Relaxed structures from a DFT study of Cu on Ga's site at the As core of the 30° Shockley partial in GaAs (F-43m)

They can include metastable forms and reference structures, such as a clean host or a free molecule. Learned potentials proposed many of the starting structures, and made any amorphous part.

The defect in the dipole's cell (As288CuGa287), relaxed in r2SCAN:
576
Lattice="21.4436 -19.6645 0.9696 20.3312 19.6645 -0.8532 0 0 16.0337" pbc="T T T"
As 12.493 9.407 -0.368
Ga 28.726 10.237 -0.283
As 17.191 6.129 -0.191
As 24.151 6.124 -0.155
Ga 19.51 6.938 -0.157
Ga 26.457 6.942 -0.206
As 19.486 9.394 -0.169
As 26.429 9.394 -0.209
Ga 14.826 10.212 -0.241
Ga 21.803 10.207 -0.161
As 14.854 12.676 -0.211
Ga 24.116 13.481 -0.15
Ga 24.216 3.671 -0.101
As 21.805 12.663 -0.125
Ga 17.185 13.486 -0.138
As 24.141 15.934 -0.075
Ga 15.185 0.382 0.03
Ga 22.023 0.398 0.043
As 17.252 15.945 -0.049
Ga 19.583 16.777 -0.023
Ga 26.862 -2.858 0.235
As 12.939 -0.375 0.246
Ga 12.986 -2.832 0.314
As 31.642 -3.585 0.392
Ga 10.733 -6.265 0.485
Ga 31.622 -6.07 0.491
As 10.765 -3.854 0.502
As 8.398 -6.993 0.601
Ga 6.106 -2.891 0.723
Ga 33.997 -2.809 0.856
As 6.145 -0.424 0.857
Ga 3.91 0.442 0.967
As 41.225 -0.423 1.1
Ga 38.936 0.413 1.162
As 4.221 2.885 1.202
As 34.163 -0.365 1.283
Ga 6.59 3.675 1.269
As 6.64 6.138 1.367
Ga 34.49 3.751 1.507
As 34.528 6.194 1.541
Ga 8.987 6.922 1.55
As 11.392 2.72 1.628
Ga 11.326 10.249 1.611
As 32.192 2.997 1.675
As 13.674 6.106 1.708
Ga 29.909 7.002 1.674
As 29.893 9.443 1.698
As 9.674 -0.531 1.835
Ga 13.684 3.622 1.77
Ga 27.679 3.68 1.848
As 27.622 6.138 1.789
Ga 16.001 6.927 1.796
Ga 22.989 6.936 1.849
As 15.993 9.393 1.777
As 22.961 9.391 1.839
Ga 18.319 10.206 1.832
Ga 25.272 10.208 1.804
As 25.267 12.66 1.835
As 18.425 2.853 1.903
As 25.382 2.856 1.907
Ga 20.737 3.667 1.915
As 20.675 6.122 1.856
As 18.336 12.667 1.87
Ga 20.657 13.485 1.89
As 23.22 -0.42 2.045
As 30.044 -0.408 1.952
Ga 25.52 0.402 2.006
As 20.71 15.943 1.975
Ga 23.028 16.775 1.957
As 16.266 -0.412 2.109
Ga 18.562 0.401 2.067
As 18.731 -16.787 2.21
Ga 21.044 -15.957 2.175
As 21.044 -3.684 2.191
Ga 16.401 -2.861 2.223
Ga 23.356 -2.871 2.191
Cu 11.785 0.423 2.153
As 21.11 -13.502 2.254
Ga 16.501 -12.665 2.316
Ga 23.431 -12.685 2.262
As 16.505 -10.215 2.342
As 23.453 -10.228 2.291
Ga 18.815 -9.402 2.296
Ga 25.778 -9.416 2.332
As 18.791 -6.95 2.28
As 25.769 -6.958 2.306
Ga 21.103 -6.137 2.26
As 14.106 -3.682 2.324
As 28.053 -3.679 2.282
Ga 30.372 -2.822 2.319
Ga 14.156 -6.135 2.363
Ga 28.094 -6.137 2.376
Ga 9.561 -2.926 2.422
Ga 32.169 0.656 2.379
As 30.449 -10.261 2.479
Ga 11.877 -9.428 2.472
As 11.863 -6.984 2.504
As 32.792 -6.935 2.531
Ga 7.241 -6.183 2.619
As 7.262 -3.74 2.675
Ga 7.534 0.375 2.741
Ga 35.133 -6.152 2.751
As 35.19 -3.691 2.84
Ga 37.545 -2.89 2.932
As 2.835 -0.424 2.975
Ga 0.552 0.42 3.037
As 37.79 -0.435 3.148
Ga 35.507 0.368 3.249
As 7.788 2.808 3.26
As 35.618 2.859 3.463
Ga 10.179 3.538 3.557
As 10.163 6.049 3.579
Ga 33.38 6.995 3.565
As 12.491 9.397 3.641
Ga 31.084 3.848 3.69
As 31.051 6.265 3.681
Ga 12.484 6.914 3.685
Ga 28.737 10.231 3.722
As 14.901 2.829 3.821
As 28.842 2.862 3.84
As 17.178 6.114 3.817
Ga 26.463 6.95 3.799
As 19.484 9.389 3.838
As 26.432 9.402 3.797
Ga 14.821 10.212 3.769
Ga 21.803 10.207 3.847
As 14.844 12.68 3.8
As 21.914 2.852 3.929
Ga 17.224 3.652 3.882
Ga 24.216 3.67 3.905
As 24.157 6.125 3.851
Ga 19.501 6.93 3.851
As 21.815 12.666 3.882
Ga 17.175 13.486 3.876
Ga 24.13 13.488 3.856
As 24.182 15.947 3.931
Ga 22.059 0.4 4.039
Ga 28.913 0.38 3.978
As 17.233 15.945 3.971
Ga 19.562 16.774 3.992
As 12.678 -0.447 4.144
As 19.765 -0.418 4.061
As 26.629 -0.422 4.054
Ga 14.998 0.372 4.08
As 22.185 -16.782 4.174
Ga 17.579 -15.961 4.231
Ga 24.517 -15.955 4.183
As 17.577 -3.688 4.222
As 24.532 -3.692 4.219
Ga 19.877 -2.87 4.187
As 17.642 -13.502 4.303
As 24.587 -13.499 4.269
Ga 19.953 -12.682 4.267
Ga 26.922 -12.69 4.329
As 19.968 -10.225 4.297
As 26.952 -10.226 4.35
Ga 22.285 -9.411 4.292
As 15.328 -6.957 4.348
As 22.268 -6.956 4.273
Ga 17.632 -6.138 4.287
Ga 24.588 -6.146 4.295
Ga 12.959 -2.853 4.344
Ga 26.849 -2.868 4.251
As 13.05 -10.233 4.444
Ga 15.351 -9.405 4.357
As 29.299 -6.935 4.406
As 31.66 -3.584 4.397
Ga 29.286 -9.411 4.456
Ga 10.675 -6.123 4.495
Ga 31.629 -6.07 4.498
As 10.644 -3.647 4.503
As 8.387 -6.985 4.608
Ga 6.172 -2.897 4.724
As 6.413 -0.436 4.816
Ga 34.038 -2.846 4.851
Ga 4.094 0.415 4.941
Ga 32.254 0.651 4.863
As 41.153 -0.424 5.13
Ga 38.866 0.416 5.205
As 4.249 2.873 5.202
As 34.379 -0.431 5.278
Ga 6.603 3.669 5.252
As 6.647 6.133 5.364
Ga 34.51 3.756 5.486
As 34.536 6.197 5.549
Ga 8.991 6.914 5.546
As 32.228 2.977 5.64
Ga 11.327 10.248 5.618
As 11.38 2.754 5.69
As 13.67 6.1 5.722
Ga 29.902 7.008 5.712
As 29.889 9.445 5.717
Ga 13.707 3.629 5.793
Ga 27.669 3.684 5.827
As 27.616 6.14 5.798
Ga 15.998 6.925 5.804
As 15.993 9.389 5.783
As 22.957 9.386 5.847
Ga 18.319 10.203 5.839
Ga 25.267 10.198 5.813
As 25.257 12.648 5.85
As 30.243 -0.352 5.946
As 18.427 2.851 5.905
As 25.374 2.855 5.916
Ga 20.738 3.665 5.92
As 20.675 6.119 5.862
Ga 22.988 6.932 5.854
As 18.34 12.663 5.874
Ga 20.661 13.485 5.893
Ga 18.586 0.4 6.038
Ga 25.483 0.401 6.044
As 20.717 15.943 5.973
Ga 23.035 16.781 5.951
As 16.296 -0.426 6.053
As 23.193 -0.423 6.072
As 18.716 -16.784 6.224
Ga 21.034 -15.955 6.188
As 21.042 -3.687 6.206
Ga 16.412 -2.873 6.221
Ga 23.352 -2.874 6.203
Ga 11.659 0.338 6.246
As 21.104 -13.499 6.264
Ga 16.506 -12.663 6.322
Ga 23.426 -12.678 6.272
As 23.453 -10.221 6.299
Ga 18.815 -9.403 6.307
Ga 25.78 -9.409 6.342
As 18.79 -6.951 6.294
As 25.777 -6.949 6.314
Ga 21.101 -6.139 6.272
As 14.127 -3.722 6.31
As 28.077 -3.66 6.286
Ga 30.401 -2.786 6.317
As 16.505 -10.213 6.354
Ga 11.876 -9.438 6.448
As 11.865 -6.998 6.444
Ga 14.166 -6.166 6.363
Ga 28.106 -6.124 6.382
As 30.452 -10.268 6.482
As 32.789 -6.937 6.541
Ga 7.229 -6.208 6.637
Ga 9.531 -3.005 6.627
As 7.228 -3.77 6.719
Ga 35.128 -6.151 6.771
As 35.174 -3.689 6.875
As 2.87 -0.417 6.916
Ga 7.359 0.425 6.944
Ga 37.524 -2.879 6.954
Ga 0.582 0.421 6.994
As 37.705 -0.417 7.204
As 9.53 -0.613 7.261
Ga 35.41 0.445 7.338
As 7.759 2.848 7.284
As 35.599 2.904 7.484
Ga 10.157 3.584 7.609
As 10.154 6.071 7.594
Ga 33.372 6.998 7.572
As 12.492 9.401 7.649
Ga 31.085 3.731 7.676
As 31.07 6.184 7.68
Ga 12.486 6.924 7.697
Ga 28.722 10.228 7.734
As 14.94 2.844 7.837
As 28.814 2.886 7.838
As 17.189 6.127 7.825
Ga 26.455 6.937 7.811
As 19.485 9.392 7.847
As 26.425 9.389 7.807
Ga 14.826 10.21 7.776
As 14.854 12.674 7.806
Ga 29 0.44 7.911
As 21.909 2.85 7.939
Ga 17.25 3.672 7.89
Ga 24.214 3.669 7.916
As 24.148 6.121 7.861
Ga 19.508 6.937 7.86
Ga 21.802 10.206 7.856
As 21.805 12.661 7.892
Ga 17.185 13.486 7.879
Ga 24.115 13.479 7.867
As 24.139 15.933 7.942
As 26.702 -0.41 8.03
As 17.251 15.944 7.967
Ga 19.582 16.777 7.995
As 19.724 -0.417 8.079
Ga 15.212 0.402 8.065
Ga 22.024 0.397 8.059
As 22.192 -16.783 8.173
Ga 17.578 -15.956 8.248
Ga 24.524 -15.957 8.181
As 17.566 -3.688 8.237
As 24.543 -3.685 8.225
Ga 19.868 -2.869 8.198
As 12.968 -0.462 8.176
As 17.639 -13.497 8.316
As 24.59 -13.501 8.269
Ga 19.952 -12.681 8.278
Ga 26.927 -12.699 8.332
As 19.971 -10.225 8.306
Ga 22.288 -9.409 8.302
As 22.274 -6.954 8.281
Ga 17.622 -6.14 8.299
Ga 24.595 -6.14 8.302
Ga 12.994 -2.918 8.324
Ga 26.862 -2.859 8.251
As 26.953 -10.233 8.356
Ga 15.34 -9.411 8.371
As 15.317 -6.963 8.368
As 29.296 -6.941 8.413
As 31.643 -3.587 8.408
As 13.029 -10.217 8.454
Ga 29.287 -9.418 8.462
Ga 10.733 -6.299 8.496
Ga 31.623 -6.072 8.508
As 10.759 -3.892 8.503
As 8.393 -7.004 8.617
Ga 6.105 -2.899 8.74
Ga 33.998 -2.809 8.874
As 6.145 -0.426 8.878
Ga 3.907 0.441 8.984
As 41.222 -0.423 9.117
Ga 38.935 0.413 9.179
As 4.222 2.884 9.22
As 34.162 -0.366 9.3
Ga 6.589 3.681 9.282
As 6.638 6.141 9.383
Ga 34.488 3.751 9.524
As 34.527 6.194 9.559
Ga 8.986 6.921 9.565
Ga 11.328 10.25 9.628
As 11.424 2.803 9.692
As 32.19 2.996 9.693
As 13.685 6.125 9.729
Ga 29.907 7 9.691
As 29.892 9.438 9.715
As 9.584 -0.623 9.79
Ga 13.74 3.664 9.804
As 27.621 6.136 9.806
Ga 16.011 6.94 9.815
As 15.998 9.399 9.795
Ga 18.322 10.211 9.849
Ga 25.269 10.204 9.821
As 18.429 2.855 9.92
As 25.381 2.856 9.924
Ga 20.74 3.668 9.932
Ga 27.678 3.68 9.865
As 20.676 6.122 9.873
Ga 22.988 6.936 9.866
As 22.96 9.389 9.856
As 18.339 12.669 9.886
As 25.264 12.654 9.852
Ga 20.659 13.487 9.907
As 30.044 -0.408 9.969
Ga 25.521 0.402 10.022
As 20.711 15.944 9.992
Ga 23.029 16.775 9.975
As 16.278 -0.416 10.129
As 23.223 -0.421 10.06
Ga 11.769 0.392 10.108
Ga 18.574 0.405 10.084
As 18.73 -16.786 10.228
Ga 21.043 -15.957 10.193
As 21.047 -3.686 10.209
Ga 16.41 -2.868 10.24
Ga 23.358 -2.872 10.208
As 21.108 -13.502 10.271
Ga 16.499 -12.666 10.336
Ga 23.43 -12.685 10.278
As 23.452 -10.228 10.307
Ga 18.814 -9.405 10.314
Ga 25.777 -9.416 10.348
As 18.793 -6.954 10.298
As 25.769 -6.958 10.322
Ga 21.105 -6.139 10.278
As 14.118 -3.704 10.344
As 28.053 -3.68 10.298
Ga 30.373 -2.822 10.335
As 16.504 -10.217 10.363
Ga 14.158 -6.154 10.383
Ga 28.094 -6.137 10.391
Ga 9.563 -3.008 10.438
Ga 32.169 0.655 10.397
As 30.45 -10.263 10.494
Ga 11.877 -9.434 10.491
As 11.862 -6.993 10.524
As 32.793 -6.936 10.547
Ga 7.236 -6.197 10.636
As 7.253 -3.754 10.691
Ga 35.133 -6.152 10.768
Ga 7.497 0.412 10.768
As 35.19 -3.691 10.857
Ga 37.545 -2.89 10.949
As 2.833 -0.424 10.993
Ga 0.552 0.421 11.053
As 37.789 -0.435 11.165
Ga 35.506 0.368 11.266
As 7.798 2.828 11.277
As 35.616 2.858 11.48
Ga 10.179 3.578 11.628
As 10.162 6.068 11.602
Ga 33.378 6.996 11.584
Ga 31.083 3.849 11.707
As 31.051 6.264 11.699
Ga 12.491 6.925 11.709
As 12.493 9.403 11.659
Ga 28.737 10.231 11.739
As 17.186 6.123 11.836
Ga 26.463 6.951 11.816
As 26.433 9.402 11.815
Ga 14.824 10.217 11.786
As 14.846 12.683 11.817
As 14.923 2.851 11.855
As 21.917 2.854 11.946
As 28.841 2.862 11.857
Ga 17.247 3.666 11.905
Ga 24.218 3.671 11.922
As 24.158 6.126 11.868
Ga 19.507 6.936 11.87
As 19.488 9.393 11.855
Ga 21.805 10.21 11.864
As 21.817 12.668 11.899
Ga 17.177 13.488 11.893
Ga 24.132 13.49 11.874
As 24.185 15.948 11.947
Ga 28.913 0.38 11.994
As 17.234 15.945 11.988
Ga 19.563 16.775 12.008
As 19.774 -0.418 12.075
As 26.628 -0.422 12.071
Ga 15.051 0.404 12.103
Ga 22.064 0.402 12.054
As 22.185 -16.782 12.19
Ga 17.578 -15.961 12.249
Ga 24.517 -15.954 12.2
As 17.581 -3.691 12.239
As 24.533 -3.692 12.236
Ga 19.88 -2.869 12.204
As 12.728 -0.425 12.235
As 17.641 -13.503 12.322
As 24.586 -13.498 12.285
Ga 19.953 -12.682 12.284
Ga 26.92 -12.687 12.347
As 19.969 -10.226 12.315
Ga 22.286 -9.411 12.309
As 22.269 -6.957 12.291
Ga 17.633 -6.141 12.304
Ga 24.589 -6.146 12.312
Ga 12.942 -2.871 12.336
Ga 26.85 -2.867 12.268
As 26.952 -10.224 12.366
Ga 15.349 -9.405 12.38
As 15.327 -6.956 12.375
As 29.299 -6.933 12.421
As 31.66 -3.583 12.414
As 13.049 -10.232 12.465
Ga 29.286 -9.407 12.47
Ga 10.673 -6.125 12.515
Ga 31.629 -6.068 12.513
As 10.637 -3.65 12.536
As 8.387 -6.987 12.626
Ga 6.176 -2.898 12.745
As 6.418 -0.435 12.84
Ga 34.038 -2.845 12.867
Ga 32.253 0.651 12.88
Ga 4.096 0.416 12.956
As 41.153 -0.424 13.146
Ga 38.866 0.416 13.222
As 4.25 2.874 13.218
As 34.378 -0.431 13.296
Ga 6.603 3.673 13.282
As 6.647 6.138 13.379
Ga 34.51 3.756 13.503
As 34.536 6.197 13.567
Ga 8.987 6.933 13.564
Ga 11.327 10.254 13.635
As 11.379 2.781 13.729
As 32.228 2.977 13.657
As 13.674 6.11 13.743
Ga 29.903 7.012 13.729
As 29.891 9.449 13.735
Ga 13.713 3.64 13.828
Ga 27.67 3.686 13.844
As 27.618 6.142 13.815
Ga 16.002 6.931 13.823
As 15.995 9.394 13.8
Ga 25.269 10.202 13.83
As 18.438 2.856 13.927
As 25.375 2.856 13.933
Ga 20.746 3.67 13.938
As 20.68 6.123 13.88
Ga 22.991 6.936 13.871
As 22.96 9.389 13.864
Ga 18.321 10.206 13.856
As 18.342 12.665 13.891
As 25.26 12.651 13.867
Ga 20.663 13.487 13.91
As 30.242 -0.351 13.964
As 20.719 15.944 13.989
Ga 23.037 16.782 13.968
As 16.315 -0.423 14.065
As 23.194 -0.422 14.09
Ga 18.597 0.406 14.051
Ga 25.483 0.402 14.062
As 18.716 -16.785 14.24
Ga 21.034 -15.955 14.204
As 21.042 -3.686 14.224
Ga 16.407 -2.871 14.229
Ga 23.352 -2.872 14.22
As 21.104 -13.499 14.281
Ga 16.505 -12.662 14.341
Ga 23.426 -12.678 14.289
As 23.454 -10.221 14.316
Ga 18.816 -9.402 14.325
As 18.791 -6.951 14.312
As 25.778 -6.949 14.331
Ga 21.102 -6.139 14.289
As 14.111 -3.686 14.329
As 28.076 -3.66 14.303
Ga 30.401 -2.785 14.333
Ga 11.656 0.384 14.345
As 16.506 -10.212 14.374
Ga 25.781 -9.409 14.36
Ga 14.159 -6.141 14.38
Ga 28.106 -6.123 14.398
As 30.449 -10.255 14.498
Ga 11.876 -9.428 14.469
As 11.863 -6.985 14.47
As 32.789 -6.932 14.559
Ga 7.232 -6.201 14.655
As 7.233 -3.765 14.739
Ga 9.527 -2.969 14.666
Ga 35.128 -6.149 14.788
As 35.175 -3.688 14.893
As 2.872 -0.416 14.931
Ga 37.525 -2.878 14.97
Ga 0.584 0.422 15.01
Ga 7.37 0.435 14.968
As 37.706 -0.417 15.221
As 9.529 -0.59 15.307
As 7.767 2.861 15.302
Ga 35.41 0.444 15.355
As 35.6 2.904 15.5
As 10.15 6.094 15.604
Ga 33.372 7 15.589
Ga 10.166 3.612 15.666
Ga 31.085 3.732 15.693
As 31.07 6.186 15.697
Ga 12.483 6.929 15.717
Ga 29 0.441 15.928
As 14.944 2.839 15.857
As 28.814 2.887 15.855
Ga 17.249 3.674 15.908
As 26.701 -0.409 16.048
As 21.911 2.852 15.958
As 19.723 -0.415 16.097
As 22.193 -16.783 16.189
Ga 24.525 -15.957 16.198
As 24.543 -3.684 16.242
Ga 19.863 -2.866 16.212
Ga 17.579 -15.956 16.264
As 17.641 -13.498 16.332
As 24.591 -13.501 16.286
Ga 19.953 -12.681 16.295
As 19.972 -10.224 16.323
Ga 22.289 -9.408 16.319
As 22.275 -6.953 16.298
Ga 17.621 -6.133 16.313
Ga 24.595 -6.14 16.319
As 17.56 -3.681 16.251
Ga 26.928 -12.699 16.351
As 26.953 -10.233 16.373
Ga 15.339 -9.402 16.386
As 15.312 -6.949 16.381
As 29.295 -6.937 16.432
As 13.03 -10.213 16.471
Ga 29.285 -9.413 16.48
